Relaxed structures from a DFT study of gaseous CF2=C=CF2; name: tetrafluoroallene

They can include metastable forms and fragments. An ion may have rearranged or come apart. Learned potentials proposed many of the starting structures.

The neutral form of the molecule with SMILES FC(F)=C=C(F)F (3 C and 4 F atoms, singlet), relaxed in ωB97X-D3(BJ):
7
pbc="F F F"
F 1.868 1.051 0.882
C 1.279 0.144 0.129
F 2.196 -0.59 -0.469
C 0 -0.002 -0.002
C -1.279 -0.145 -0.13
F -2.026 0.454 -1.035
F -2.039 -0.913 0.625

The cation of the molecule with SMILES FC(F)=C=C(F)F (3 C and 4 F atoms, charge +1, doublet), relaxed in ωB97X-D3(BJ):
7
pbc="F F F"
F 1.986 1.14 0.809
C 1.161 0.477 0.119
F 1.623 0.05 -0.987
C -0.115 0.242 0.532
C -1.19 -0.415 0.015
F -1.169 -1.007 -1.111
F -2.296 -0.486 0.622

The anion of the molecule with SMILES FC(F)=C=C(F)F (3 C and 4 F atoms, charge -1, doublet), relaxed in ωB97X-D3(BJ):
7
pbc="F F F"
F 2.226 0.596 1.001
C 1.118 0.308 0.253
F 1.595 0.213 -1.037
C -0.102 0.052 0.746
C -1.151 -0.289 -0.016
F -1.262 -0.386 -1.386
F -2.424 -0.495 0.44
